Relaxed structures from a DFT study of these cases:
- tetrakis(tert-butoxo)hafnium adsorbed on a full inhibitor layer of acetic acid (bound by AcOH + OH* → C2H3O2* + H2O; 6.7 per nm²) on amorphous HfO2 with 6.7 OH per nm²
- the reaction [C2H3O2]* + Hf(OtBu)4 → OtBu* + [C2H3O2]Hf(OtBu)3* (Hf(OtBu)4 = tetrakis(tert-butoxo)hafnium) at a full inhibitor layer of acetic acid (bound by AcOH + OH* → C2H3O2* + H2O; 6.7 per nm²) on amorphous HfO2 with 6.7 OH per nm²
- tetrakis(tert-butoxo)hafnium adsorbed on a full inhibitor layer of acetic acid (bound by AcOH + OH* → C2H3O2* + H2O; 6.7 per nm²), less one molecule per cell, on amorphous HfO2 with 6.7 OH per nm²
- the reaction O-H* + Hf(OtBu)4 → O-Hf(OtBu)3* + tBuOH (Hf(OtBu)4 = tetrakis(tert-butoxo)hafnium) at a full inhibitor layer of acetic acid (bound by AcOH + OH* → C2H3O2* + H2O; 6.7 per nm²), less one molecule per cell, on amorphous HfO2 with 6.7 OH per nm²
- the reaction [C2H3O2]* + Hf(OtBu)4 → OtBu* + [C2H3O2]Hf(OtBu)3* (Hf(OtBu)4 = tetrakis(tert-butoxo)hafnium) at a full inhibitor layer of acetic acid (bound by AcOH + OH* → C2H3O2* + H2O; 6.7 per nm²), less one molecule per cell, on amorphous HfO2 with 6.7 OH per nm²

They can include metastable forms and reference structures, such as a clean host or a free molecule. Learned potentials proposed many of the starting structures, and made any amorphous part.

A slab (C30H64Hf29O74), relaxed in r2SCAN+rVV10 with the first 49 atoms held:
197
Lattice="11.0452 0 0 -0.3012 10.8186 0 0 0 35" pbc="T T F"
H 3.936 6.808 6
O 4.147 7.473 6.655
H 0.503 1.544 7.021
H 2.618 3.776 7.005
O 1.034 0.885 7.479
O 1.971 3.436 7.627
H 6.892 8.544 7.691
O 1.544 9.102 7.87
O 9.528 8.735 8.066
Hf 3.057 7.979 8.209
H 4.377 10.627 8.22
O 2.018 6.307 8.3
O 4.565 9.685 8.312
O 6.901 8.257 8.61
Hf -0.088 9.996 8.559
O 10.165 4.413 8.75
Hf 2.333 1.742 8.914
O 4.261 1.958 8.916
Hf 1.026 4.792 8.981
H 6.879 6.044 8.958
O 9.872 0.572 9.287
O 6.962 5.309 9.578
O 7.571 2.533 9.751
Hf 8.725 8.243 9.782
O 1.72 0.124 9.932
Hf 5.617 9.168 10.042
O 1.548 3.061 10.13
Hf 8.717 4.309 10.109
O 3.958 7.954 10.117
Hf 5.618 2.347 10.356
O 9.403 6.454 10.389
O 10.53 9.066 10.431
O 5.564 0.263 10.567
Hf 8.797 1.012 10.78
O 7.66 9.826 10.836
O 0.983 5.385 10.872
O 5.046 4.194 10.951
O 6.887 7.56 10.973
O 9.74 2.813 11.216
Hf 6.206 5.764 11.69
O 1.466 8.172 11.661
Hf 0.733 10.249 11.7
Hf -0.152 6.857 11.828
Hf 0.517 3.438 11.92
O 7.726 4.499 11.956
O 4.279 2.079 12.061
O 6.846 1.814 12.203
Hf 3.387 7.977 12.179
O 5.192 9.052 12.168
O 9.977 0.179 12.215
O 1.002 1.497 12.331
O 4.171 6.111 12.334
O 2.799 10.159 12.546
O 10.3 5.014 12.575
Hf 5.2 0.302 12.66
Hf 4.011 4 12.675
O 9.396 8.093 12.783
Hf 7.391 8.683 12.779
O 2.135 3.887 13.33
O 6.761 6.824 13.464
O 6.68 10.457 13.507
Hf 7.346 3.116 13.692
O 5.605 4.137 13.734
O 0.401 9.896 13.686
Hf 10.721 1.051 13.935
O 0.429 6.822 13.902
O 8.775 1.707 14.222
O -0.086 3.098 14.227
O 3.001 8.102 14.232
O 4.297 0.369 14.529
Hf 10.231 5.083 14.544
Hf 2.206 10.046 14.631
O 8.257 4.63 14.791
Hf 10.116 8.604 14.86
O 7.93 8.747 14.866
O 1.56 1.173 15.045
Hf 7.929 0.12 15.22
O 6.474 1.817 15.239
Hf 1.774 3.187 15.262
O 9.628 10.562 15.3
Hf 7.406 6.599 15.383
O 9.418 6.731 15.381
Hf 1.849 6.847 15.4
O 3.377 5.513 15.477
O 0.811 5.002 15.761
O 0.983 8.677 15.765
O 3.786 2.894 16.015
O 5.661 7.87 16.036
O 5.812 10.075 16.226
Hf 4.889 1.201 16.254
O 6.236 5.194 16.495
C 5.679 8.891 16.737
O 3.029 10.362 16.685
Hf 4.308 4.697 16.965
H 6.853 4.727 17.143
O 9.686 8.614 17.123
O 8.195 0.678 17.279
O 1.088 2.779 17.267
O 7.905 7.267 17.399
H 0.711 0.167 17.631
O 1.94 7.054 17.583
C 2.8 0.152 17.717
C 8.907 7.932 17.822
O 6.178 1.292 18.022
H 1.066 9.44 18.101
O 3.447 1.11 18.175
C 7.407 1.059 18.188
C 1.516 3.457 18.243
O 2.542 4.186 18.189
O 3.967 6.377 18.204
C 5.558 8.844 18.229
C 1.189 10.513 18.24
O 7.487 4.161 18.52
C 2.826 6.876 18.453
H 4.589 9.259 18.515
H 5.656 7.832 18.599
O 5.28 3.888 18.692
H 6.317 9.495 18.665
C 6.452 4.053 19.196
H 1.368 0.01 19.276
C 9.148 7.857 19.308
H 10.929 4.122 19.392
H 8.664 2.075 19.539
C 0.719 3.423 19.511
C 8.003 1.206 19.556
H 9.408 6.826 19.557
H 9.953 8.524 19.612
H 0.292 2.432 19.658
H 8.611 0.329 19.78
C 2.532 7.231 19.876
H 8.229 8.09 19.85
H 1.675 7.894 19.967
H 5.128 0.385 20.328
H 7.239 1.348 20.317
H 3.435 10.128 20.301
H 1.318 3.72 20.369
H 2.309 6.293 20.391
H 3.41 7.657 20.359
C 6.505 4.155 20.698
C 4.234 10.516 20.934
H 2.297 1.288 21.034
H 6.046 5.105 20.987
H 3.723 2.316 21.131
H 7.531 4.128 21.06
H 5.908 3.364 21.153
H 0.11 6.073 21.278
H 4.859 9.679 21.257
H 10.631 0.887 21.382
C 3.107 1.608 21.691
H 8.996 9.613 21.824
C 3.922 0.397 22.138
H 9.376 1.942 22.058
C 10.643 6.049 22.241
H 9.869 6.82 22.235
C 10.251 1.335 22.303
H 10.165 5.072 22.355
H 2.227 5.246 22.437
H 7.658 10.6 22.446
H 2.675 2.114 22.558
H 5.722 1.486 22.674
H -0.017 1.985 22.711
C 8.583 10.087 22.717
O 2.753 10.297 22.778
C 5.001 0.806 23.136
O 1.194 7.575 23.144
C 9.903 0.24 23.306
C 1.686 5.25 23.385
C 0.589 6.311 23.371
H 8.347 9.305 23.442
H 1.262 4.256 23.545
H 5.234 10.742 23.492
O -0.266 10.338 23.597
Hf 1.391 9.399 23.784
H 4.553 1.309 23.996
H 2.4 5.458 24.185
H 8.442 1.379 24.438
C 9.381 0.847 24.606
C -0.135 6.341 24.715
H 10.131 7.109 24.705
H 10.439 5.379 24.933
H 10.113 1.548 25.012
H 9.21 0.059 25.342
H 0.569 6.573 25.517
O 1.849 9.38 25.648
H 2.888 0.989 26.394
H 3.968 10.7 26.461
H 0.594 0.19 27.03
C 3.336 0.164 26.952
C 2.079 9.794 26.979
H 3.637 8.325 27.272
H 0.054 9.343 27.58
C 0.741 10.191 27.597
H 2.018 7.768 27.723
C 2.696 8.622 27.738
H 3.563 0.511 27.962
H 0.868 10.515 28.632
H 2.892 8.892 28.778

A slab (C30H64Hf29O74), relaxed in r2SCAN+rVV10 with the first 49 atoms held:
197
Lattice="11.0452 0 0 -0.3012 10.8186 0 0 0 35" pbc="T T F"
H 3.936 6.808 6
O 4.147 7.473 6.655
H 0.503 1.544 7.021
H 2.618 3.776 7.005
O 1.034 0.885 7.479
O 1.971 3.436 7.627
H 6.892 8.544 7.691
O 1.544 9.102 7.869
O 9.528 8.735 8.066
Hf 3.057 7.979 8.209
H 4.377 10.627 8.22
O 2.018 6.307 8.3
O 4.565 9.685 8.311
O 6.901 8.257 8.61
Hf -0.088 9.996 8.559
O 10.165 4.413 8.75
Hf 2.333 1.742 8.914
O 4.261 1.958 8.916
Hf 1.026 4.792 8.981
H 6.879 6.044 8.958
O 9.872 0.572 9.287
O 6.962 5.309 9.578
O 7.571 2.533 9.751
Hf 8.725 8.243 9.782
O 1.72 0.124 9.932
Hf 5.617 9.168 10.042
O 1.548 3.061 10.13
Hf 8.717 4.309 10.109
O 3.958 7.954 10.117
Hf 5.618 2.347 10.356
O 9.403 6.454 10.389
O 10.53 9.066 10.431
O 5.564 0.263 10.567
Hf 8.797 1.012 10.78
O 7.66 9.826 10.836
O 0.983 5.385 10.872
O 5.046 4.194 10.951
O 6.887 7.56 10.973
O 9.74 2.813 11.216
Hf 6.206 5.764 11.69
O 1.466 8.172 11.661
Hf 0.733 10.249 11.7
Hf -0.152 6.857 11.828
Hf 0.517 3.438 11.92
O 7.726 4.499 11.956
O 4.279 2.079 12.061
O 6.846 1.814 12.203
Hf 3.387 7.977 12.179
O 5.192 9.052 12.168
O 9.979 0.179 12.212
O 1.004 1.499 12.333
O 4.171 6.111 12.333
O 2.799 10.158 12.543
O 10.299 5.013 12.575
Hf 5.202 0.304 12.661
Hf 4.012 4 12.674
O 9.393 8.093 12.783
Hf 7.388 8.679 12.782
O 2.138 3.89 13.337
O 6.756 6.823 13.471
O 6.681 10.456 13.506
Hf 7.346 3.12 13.691
O 5.605 4.141 13.733
O 0.399 9.897 13.683
Hf 10.719 1.05 13.933
O 0.428 6.821 13.902
O 8.775 1.709 14.217
O -0.086 3.097 14.228
O 3.001 8.103 14.231
O 4.291 0.379 14.525
Hf 10.236 5.085 14.544
Hf 2.207 10.04 14.624
O 8.258 4.63 14.796
Hf 10.114 8.601 14.857
O 7.923 8.744 14.871
O 1.557 1.167 15.049
Hf 7.929 0.123 15.216
O 6.471 1.821 15.226
Hf 1.773 3.171 15.263
O 9.625 10.559 15.294
Hf 7.403 6.595 15.393
O 9.415 6.729 15.38
Hf 1.853 6.849 15.41
O 3.403 5.55 15.504
O 0.822 5.005 15.759
O 0.977 8.676 15.756
O 3.783 2.902 16.033
O 5.67 7.883 16.092
O 5.813 10.093 16.226
Hf 4.893 1.205 16.251
O 6.232 5.192 16.519
O 3.034 10.338 16.671
C 5.699 8.919 16.768
Hf 4.296 4.705 16.992
O 9.688 8.612 17.119
H 6.84 4.766 17.2
O 8.204 0.7 17.266
O 1.095 2.796 17.261
O 7.921 7.25 17.41
H 0.725 0.26 17.635
O 1.998 7.107 17.58
C 2.806 0.125 17.702
C 8.918 7.927 17.825
O 6.198 1.347 18.004
H 0.995 9.467 17.997
O 3.474 1.063 18.174
C 7.426 1.109 18.171
C 1.444 3.555 18.211
O 2.5 4.241 18.201
O 4.004 6.403 18.237
C 1.176 10.52 18.205
C 5.645 8.918 18.266
C 2.914 7.017 18.437
O 7.447 4.266 18.632
H 6.535 9.438 18.626
H 4.789 9.508 18.6
H 5.609 7.912 18.663
O 5.245 3.936 18.75
H 10.716 4.301 19.057
C 6.393 4.167 19.28
C 9.146 7.901 19.316
H 1.071 10.769 19.261
C 0.506 3.666 19.372
C 8.035 1.294 19.53
H 8.533 2.266 19.533
H 0.094 2.687 19.612
H 10.145 8.256 19.563
H 8.788 0.525 19.699
H 8.984 6.89 19.69
H 2.799 8.766 19.653
C 2.716 7.683 19.764
H 8.411 8.549 19.802
H 1.711 7.491 20.137
H 0.992 4.107 20.238
H 7.276 1.283 20.308
H 2.449 1.53 20.287
H 4.645 0.341 20.353
H 3.455 7.348 20.487
C 6.41 4.381 20.773
H 6.401 5.462 20.947
H 0 6.23 21.053
H 5.348 1.699 21.217
H 3.084 2.896 21.187
H 5.529 3.953 21.249
H 7.326 3.986 21.211
C 4.826 0.75 21.347
C 2.615 1.914 21.292
H 1.656 2.036 21.802
H 2.323 5.445 21.761
H 5.467 0.066 21.909
H 10.859 0.296 21.918
C 3.511 0.971 22.081
C 10.72 6.147 22.09
H 9.11 0.216 22.197
H 10.291 5.153 22.237
H 9.776 9.55 22.219
O 2.551 10.526 22.2
H 9.941 6.892 22.265
C 9.773 10.61 22.489
C 1.958 5.367 22.787
O 1.367 7.681 22.782
H 1.602 4.348 22.951
C 0.846 6.382 23.038
H 4.257 2.507 23.423
C 3.761 1.535 23.478
H 2.795 5.551 23.465
H 5.302 9.044 23.534
H 4.584 7.424 23.61
Hf 1.815 9.385 23.584
H 0.091 1.946 23.795
H 2.813 1.67 24.01
C 10.014 10.776 23.989
H 4.389 0.858 24.059
H 9.398 1.919 24.145
C 5.137 8.177 24.179
O 0.224 10.205 24.325
C 10.353 1.437 24.362
H 6.109 7.759 24.449
C 0.376 6.311 24.489
H 8.918 8.99 24.512
H 7.947 10.47 24.576
H -0.03 5.325 24.723
H 10.643 7.057 24.669
C 8.933 10.048 24.783
O 3.096 9.122 25.006
H 1.208 6.51 25.169
H 10.569 1.55 25.426
C 4.345 8.586 25.419
H 5.29 10.527 25.568
H 3.545 6.603 25.742
H 9.132 10.13 25.852
C 5.093 9.66 26.202
C 4.075 7.375 26.305
H 6.049 9.278 26.565
H 5.008 6.948 26.677
H 4.497 9.987 27.056
H 3.459 7.665 27.158

A slab (C30H64Hf29O74), relaxed in r2SCAN+rVV10 with the first 49 atoms held:
197
Lattice="11.0452 0 0 -0.3012 10.8186 0 0 0 35" pbc="T T F"
H 3.936 6.808 6
O 4.147 7.473 6.655
H 0.503 1.544 7.021
H 2.618 3.776 7.005
O 1.034 0.885 7.479
O 1.971 3.436 7.627
H 6.892 8.544 7.691
O 1.544 9.102 7.87
O 9.528 8.735 8.066
Hf 3.057 7.979 8.209
H 4.377 10.627 8.22
O 2.018 6.307 8.3
O 4.565 9.685 8.312
O 6.901 8.257 8.61
Hf -0.088 9.996 8.559
O 10.165 4.413 8.75
Hf 2.333 1.742 8.914
O 4.261 1.958 8.916
Hf 1.026 4.792 8.981
H 6.879 6.044 8.958
O 9.872 0.572 9.287
O 6.962 5.309 9.578
O 7.571 2.533 9.751
Hf 8.725 8.243 9.782
O 1.72 0.124 9.932
Hf 5.617 9.168 10.042
O 1.548 3.061 10.13
Hf 8.717 4.309 10.109
O 3.958 7.954 10.117
Hf 5.618 2.347 10.356
O 9.403 6.454 10.389
O 10.53 9.066 10.431
O 5.564 0.263 10.567
Hf 8.797 1.012 10.78
O 7.66 9.826 10.836
O 0.983 5.385 10.872
O 5.046 4.194 10.951
O 6.887 7.56 10.973
O 9.74 2.813 11.216
Hf 6.206 5.764 11.69
O 1.466 8.172 11.661
Hf 0.733 10.249 11.7
Hf -0.152 6.857 11.828
Hf 0.517 3.438 11.92
O 7.726 4.499 11.956
O 4.279 2.079 12.061
O 6.846 1.814 12.203
Hf 3.387 7.977 12.179
O 5.192 9.052 12.168
O 9.976 0.177 12.213
O 1.001 1.496 12.328
O 4.174 6.111 12.335
O 2.8 10.161 12.545
O 10.298 5.015 12.575
Hf 5.2 0.302 12.661
Hf 4.014 3.999 12.677
O 9.394 8.093 12.784
Hf 7.391 8.679 12.782
O 2.135 3.89 13.323
O 6.765 6.819 13.468
O 6.682 10.456 13.509
Hf 7.349 3.116 13.693
O 5.606 4.133 13.742
O 0.399 9.893 13.683
Hf 10.717 1.047 13.931
O 0.425 6.825 13.901
O 8.773 1.704 14.223
O 10.955 3.096 14.217
O 3.001 8.107 14.228
O 4.299 0.377 14.53
Hf 10.233 5.084 14.544
Hf 2.207 10.048 14.628
O 8.255 4.63 14.797
Hf 10.117 8.601 14.862
O 7.929 8.742 14.871
O 1.558 1.165 15.034
Hf 7.928 0.116 15.222
Hf 1.77 3.176 15.248
O 6.482 1.82 15.254
O 9.627 10.559 15.297
Hf 7.406 6.595 15.392
O 9.419 6.728 15.387
Hf 1.852 6.85 15.395
O 3.399 5.546 15.461
O 0.822 4.999 15.748
O 0.986 8.679 15.762
O 3.777 2.898 15.989
O 5.655 7.863 16.025
O 5.803 10.068 16.211
Hf 4.89 1.207 16.257
O 6.237 5.206 16.541
C 5.668 8.887 16.724
O 3.035 10.362 16.682
Hf 4.293 4.698 16.951
O 9.691 8.617 17.123
O 1.051 2.745 17.232
H 6.831 4.757 17.218
O 8.197 0.64 17.293
O 7.908 7.275 17.408
O 1.955 7.053 17.571
H 0.717 0.191 17.669
C 2.805 0.152 17.711
C 8.906 7.949 17.827
O 6.177 1.238 18.038
O 2.493 4.176 18.131
H 1.063 9.442 18.077
C 7.406 1.004 18.205
O 3.443 1.12 18.161
C 1.503 3.401 18.21
C 5.552 8.835 18.215
C 1.202 10.509 18.246
O 3.946 6.334 18.261
C 2.81 6.862 18.469
H 4.614 9.306 18.52
O 5.201 3.774 18.63
H 5.602 7.816 18.575
H 6.355 9.434 18.646
O 7.398 4.144 18.653
C 6.326 3.933 19.237
C 9.136 7.911 19.318
H 1.111 10.798 19.292
C 0.787 3.276 19.518
H 0.015 4.052 19.55
C 7.997 1.134 19.579
H 8.638 2.018 19.582
H 0.29 2.311 19.584
H 9.453 6.9 19.588
H 9.902 8.625 19.615
H 8.624 0.265 19.787
C 2.462 7.235 19.875
H 1.724 8.035 19.909
H 8.201 8.099 19.851
H 7.227 1.248 20.338
H 2.019 6.346 20.333
H 4.956 0.489 20.376
H 1.468 3.426 20.352
H 3.475 9.994 20.38
H 3.349 7.486 20.454
C 6.248 3.884 20.741
H 10.896 0.026 20.957
C 3.955 10.751 21.003
H 5.6 3.066 21.057
H 5.78 4.812 21.08
H 5.373 8.387 21.068
H 7.237 3.801 21.189
H 6.537 9.712 21.214
H 3.482 0.624 21.345
H 0.349 5.501 21.611
C 5.759 9.155 21.74
H 0.98 1.077 21.828
H 2.829 4.781 21.788
C -0.015 0.627 21.858
H 10.286 1.427 21.852
H 9.114 9.257 22.218
C 4.637 10.086 22.193
C 0.222 5.185 22.647
H 6.209 8.664 22.605
H 6.221 0.954 22.655
H -0.095 4.139 22.652
C 2.641 4.511 22.829
H 2.378 3.45 22.869
O 3.676 9.307 22.882
H 10.477 5.792 23.094
O 0.537 9.571 23.054
C 9.221 9.883 23.105
H 8.411 10.617 23.112
C 10.582 10.571 23.098
C 5.481 0.322 23.153
O 1.909 6.726 23.325
H 3.566 4.66 23.39
C 1.525 5.369 23.421
H 4.669 0.96 23.508
Hf 2.083 8.612 23.695
H 9.122 9.249 23.989
H 5.652 10.664 24.015
H 1.021 1.057 24.348
C 0.035 0.585 24.362
H 10.324 1.37 24.441
C 1.319 5.025 24.894
H 1.016 3.982 25.013
H 10.717 10.768 25.247
H 0.544 5.663 25.324
H 2.244 5.186 25.451
O 2.2 8.881 25.589
H 4.752 9.029 26.237
H 4.047 10.652 26.251
C 4.092 9.703 26.787
C 2.696 9.095 26.895
H 1.997 0.181 27.074
H 3.412 7.066 27.075
H 1.753 7.302 27.646
C 2.749 7.748 27.61
H 0.743 9.621 27.647
C 1.746 10.05 27.61
H 4.519 9.879 27.776
H 3.117 7.862 28.631
H 2.08 10.244 28.631

A slab (C14H28Hf28O70), relaxed in r2SCAN+rVV10 with the first 49 atoms held:
140
Lattice="11.0452 0 0 -0.3012 10.8186 0 0 0 30" pbc="T T F"
H 3.936 6.808 6
O 4.147 7.473 6.655
H 0.503 1.544 7.021
H 2.618 3.776 7.005
O 1.034 0.885 7.479
O 1.971 3.436 7.627
H 6.892 8.544 7.691
O 1.544 9.102 7.87
O 9.528 8.735 8.066
Hf 3.057 7.979 8.209
H 4.377 10.627 8.22
O 2.018 6.307 8.3
O 4.565 9.685 8.312
O 6.901 8.257 8.61
Hf -0.088 9.996 8.559
O 10.165 4.413 8.75
Hf 2.333 1.742 8.914
O 4.261 1.958 8.916
Hf 1.026 4.792 8.981
H 6.879 6.044 8.958
O 9.872 0.572 9.287
O 6.962 5.309 9.578
O 7.571 2.533 9.751
Hf 8.725 8.243 9.782
O 1.72 0.124 9.932
Hf 5.617 9.168 10.042
O 1.548 3.061 10.13
Hf 8.717 4.309 10.109
O 3.958 7.954 10.117
Hf 5.618 2.347 10.356
O 9.403 6.454 10.389
O 10.53 9.066 10.431
O 5.564 0.263 10.567
Hf 8.797 1.012 10.78
O 7.66 9.826 10.836
O 0.983 5.385 10.872
O 5.046 4.194 10.951
O 6.887 7.56 10.973
O 9.74 2.813 11.216
Hf 6.206 5.764 11.69
O 1.466 8.172 11.661
Hf 0.733 10.249 11.7
Hf -0.152 6.857 11.828
Hf 0.517 3.438 11.92
O 7.726 4.499 11.956
O 4.279 2.079 12.061
O 6.846 1.814 12.203
Hf 3.387 7.977 12.179
O 5.192 9.052 12.168
O 9.976 0.176 12.215
O 1 1.495 12.328
O 4.172 6.111 12.334
O 2.8 10.16 12.547
O 10.299 5.015 12.574
Hf 5.2 0.302 12.662
Hf 4.012 4 12.676
O 9.395 8.093 12.783
Hf 7.391 8.681 12.78
O 2.134 3.883 13.325
O 6.76 6.824 13.468
O 6.682 10.456 13.508
Hf 7.347 3.114 13.694
O 5.604 4.131 13.739
O 0.402 9.894 13.685
Hf 10.721 1.05 13.933
O 0.429 6.821 13.899
O 8.775 1.706 14.223
O 10.957 3.097 14.222
O 3.005 8.103 14.23
O 4.302 0.373 14.532
Hf 10.229 5.08 14.543
Hf 2.209 10.049 14.63
O 8.255 4.63 14.792
Hf 10.119 8.604 14.861
O 7.929 8.745 14.87
O 1.56 1.17 15.038
Hf 7.93 0.119 15.221
O 6.48 1.817 15.25
Hf 1.774 3.187 15.259
O 9.629 10.56 15.297
O 3.375 5.507 15.447
Hf 7.409 6.602 15.388
O 9.42 6.73 15.38
Hf 1.849 6.845 15.388
O 0.81 4.999 15.757
O 0.988 8.675 15.762
O 3.78 2.888 16.008
O 5.663 7.863 16.065
O 5.806 10.07 16.215
Hf 4.894 1.201 16.263
O 6.241 5.202 16.504
C 5.676 8.897 16.748
O 3.034 10.362 16.683
Hf 4.305 4.698 16.942
O 9.697 8.612 17.12
H 6.848 4.725 17.154
O 8.205 0.633 17.291
O 1.084 2.757 17.262
O 7.918 7.265 17.409
O 1.941 7.037 17.572
C 2.816 0.133 17.73
H 0.728 0.154 17.658
C 8.921 7.932 17.825
O 6.187 1.246 18.029
H 1.081 9.419 18.101
C 7.41 0.99 18.204
O 3.469 1.081 18.199
C 1.534 3.423 18.234
O 2.529 4.191 18.15
O 3.965 6.365 18.208
C 5.578 8.874 18.244
C 1.209 10.489 18.256
C 2.823 6.867 18.446
O 7.454 4.107 18.54
O 5.247 3.81 18.623
H 5.54 7.86 18.619
H 6.454 9.391 18.64
H 4.707 9.451 18.563
C 6.402 3.945 19.175
C 9.174 7.87 19.31
H 1.096 10.791 19.296
C 0.81 3.329 19.542
H -0.015 4.047 19.513
H 9.532 6.865 19.547
C 7.983 1.09 19.588
H 8.55 2.022 19.641
H 9.92 8.603 19.61
H 0.378 2.338 19.663
H 8.677 0.266 19.755
C 2.535 7.275 19.858
H 8.244 8.012 19.862
H 1.532 7.681 19.955
H 3.272 8.014 20.179
H 7.199 1.104 20.341
H 1.469 3.576 20.37
H 2.658 6.4 20.499
C 6.395 3.936 20.681
H 5.776 3.117 21.047
H 5.93 4.866 21.018
H 7.403 3.874 21.083

A slab (C30H64Hf29O74), relaxed in r2SCAN+rVV10 with the first 49 atoms held:
197
Lattice="11.0452 0 0 -0.3012 10.8186 0 0 0 35" pbc="T T F"
H 3.936 6.808 6
O 4.147 7.473 6.655
H 0.503 1.544 7.021
H 2.618 3.776 7.005
O 1.034 0.885 7.479
O 1.971 3.436 7.627
H 6.892 8.544 7.691
O 1.544 9.102 7.869
O 9.528 8.735 8.066
Hf 3.057 7.979 8.209
H 4.377 10.627 8.22
O 2.018 6.307 8.3
O 4.565 9.685 8.311
O 6.901 8.257 8.61
Hf -0.088 9.996 8.559
O 10.165 4.413 8.75
Hf 2.333 1.742 8.914
O 4.261 1.958 8.916
Hf 1.026 4.792 8.981
H 6.879 6.044 8.958
O 9.872 0.572 9.287
O 6.962 5.309 9.578
O 7.571 2.533 9.751
Hf 8.725 8.243 9.782
O 1.72 0.124 9.932
Hf 5.617 9.168 10.042
O 1.548 3.061 10.13
Hf 8.717 4.309 10.109
O 3.958 7.954 10.117
Hf 5.618 2.347 10.356
O 9.403 6.454 10.389
O 10.53 9.066 10.431
O 5.564 0.263 10.567
Hf 8.797 1.012 10.78
O 7.66 9.826 10.836
O 0.983 5.385 10.872
O 5.046 4.194 10.951
O 6.887 7.56 10.973
O 9.74 2.813 11.216
Hf 6.206 5.764 11.69
O 1.466 8.172 11.661
Hf 0.733 10.249 11.7
Hf -0.152 6.857 11.828
Hf 0.517 3.438 11.92
O 7.726 4.499 11.956
O 4.279 2.079 12.061
O 6.846 1.814 12.203
Hf 3.387 7.977 12.179
O 5.192 9.052 12.168
O 9.982 0.187 12.214
O 1.008 1.5 12.312
O 4.183 6.102 12.351
O 10.27 5.02 12.538
O 2.82 10.151 12.568
Hf 5.188 0.3 12.678
Hf 4.006 3.988 12.683
O 9.396 8.094 12.783
Hf 7.396 8.681 12.76
O 2.129 3.895 13.342
O 6.758 6.827 13.471
O 6.703 10.453 13.478
Hf 7.338 3.104 13.672
O 0.42 9.903 13.68
O 5.572 4.075 13.793
Hf 10.749 1.08 13.936
O 0.425 6.806 13.889
O 10.948 3.135 14.192
O 3.03 8.04 14.239
O 8.785 1.742 14.25
Hf 10.162 5.09 14.503
O 4.315 0.396 14.558
Hf 2.215 10.08 14.647
O 8.169 4.674 14.802
Hf 10.156 8.608 14.845
O 7.919 8.734 14.871
O 1.556 1.196 15.012
Hf 7.93 0.115 15.194
O 6.494 1.745 15.216
O 9.628 10.557 15.249
Hf 1.764 3.292 15.312
Hf 7.411 6.71 15.396
O 9.408 6.75 15.392
Hf 1.868 6.785 15.387
O 3.161 5.172 15.687
O 1.009 8.645 15.727
O 0.667 5.044 15.768
O 5.662 7.823 16.099
O 3.572 2.688 16.249
O 5.79 10.028 16.169
Hf 4.935 1.19 16.331
C 5.626 8.89 16.744
O 3.029 10.413 16.677
O 6.275 5.341 16.76
H 8.573 3.138 16.988
C 6.743 4.206 17.118
O 9.739 8.698 17.053
O 0.632 2.788 17.187
O 5.899 3.281 17.249
H 0.726 0.169 17.29
O 8.205 0.561 17.283
Hf 4.026 4.392 17.398
H 8.76 4.867 17.426
C 8.145 3.978 17.539
O 7.961 7.387 17.477
O 1.878 7.09 17.552
C 2.768 0.113 17.75
C 8.939 8.127 17.822
H 0.935 9.471 17.968
C 0.942 3.607 18.089
O 2.046 4.227 18.092
C 1.07 10.549 18.058
C 7.438 0.868 18.244
O 6.189 0.952 18.163
O 3.857 6.332 18.225
C 5.44 8.882 18.228
O 3.459 0.914 18.389
C 2.754 6.928 18.433
H 4.674 9.594 18.536
H 8.105 3.694 18.594
H 5.231 7.881 18.575
H 6.376 9.227 18.671
H 1.076 0.113 19.028
H 10.719 4.999 18.994
H 10.187 3.315 19.221
C 0.003 3.973 19.188
O 4.329 3.78 19.304
C 9.175 8.337 19.299
H 9.127 1.442 19.399
H 9.604 9.325 19.465
C 8.095 1.146 19.561
H 9.908 7.597 19.634
H 6.349 6.593 19.847
C 2.514 7.45 19.811
H 1.52 7.88 19.912
H 8.265 8.196 19.878
H 5.991 4.3 20.048
H 8.491 5.442 19.964
H 3.266 8.209 20.044
H 7.538 1.902 20.112
H 0.535 3.957 20.138
H 8.103 0.233 20.161
H 0.055 1.3 20.273
H 2.669 6.628 20.514
H 2.061 10.786 20.546
H 5.988 0.116 20.804
C 6.236 6.552 20.934
O 6.298 4.138 20.962
C 8.41 5.3 21.043
Hf 3.958 3.273 21.186
H 5.175 6.507 21.181
O 2.183 2.445 21.285
H 8.865 4.345 21.314
C 0.039 1.391 21.359
H 6.656 7.469 21.353
C 6.954 5.331 21.486
H 8.975 6.099 21.529
C 2.149 0.057 21.609
H 10.574 2.323 21.615
H 10.505 0.56 21.771
H 4.631 9.964 21.824
C 5.54 10.568 21.819
C 1.461 1.389 21.907
H 1.228 10.033 21.929
H 3.096 0.015 22.14
H 1.167 6.108 22.066
H 6.375 9.917 22.094
O 4.883 1.91 22.225
H 7.506 2.012 22.18
O 3.582 4.915 22.192
H 3.173 7.539 22.515
H 1.058 4.478 22.738
C 5.723 0.93 22.792
C 1.379 5.499 22.947
C 6.86 5.25 22.998
C 7.094 1.547 23.075
H 5.822 5.122 23.299
C 2.875 5.52 23.265
H 7.794 0.792 23.439
C 1.421 1.598 23.419
H 7.445 4.41 23.373
H 7.25 6.167 23.443
C 3.357 6.964 23.423
H 4.427 6.991 23.636
H 0.894 2.518 23.675
H 2.437 1.649 23.813
H 6.993 2.317 23.84
H 0.796 5.892 23.783
H 0.906 0.765 23.905
H 3.851 10.803 23.963
C 5.122 0.458 24.117
H 2.832 7.452 24.247
H 2.841 3.708 24.447
C 3.155 4.746 24.552
H 5.481 10.55 24.598
H 4.992 1.306 24.792
H 4.222 4.76 24.78
H 2.62 5.186 25.397
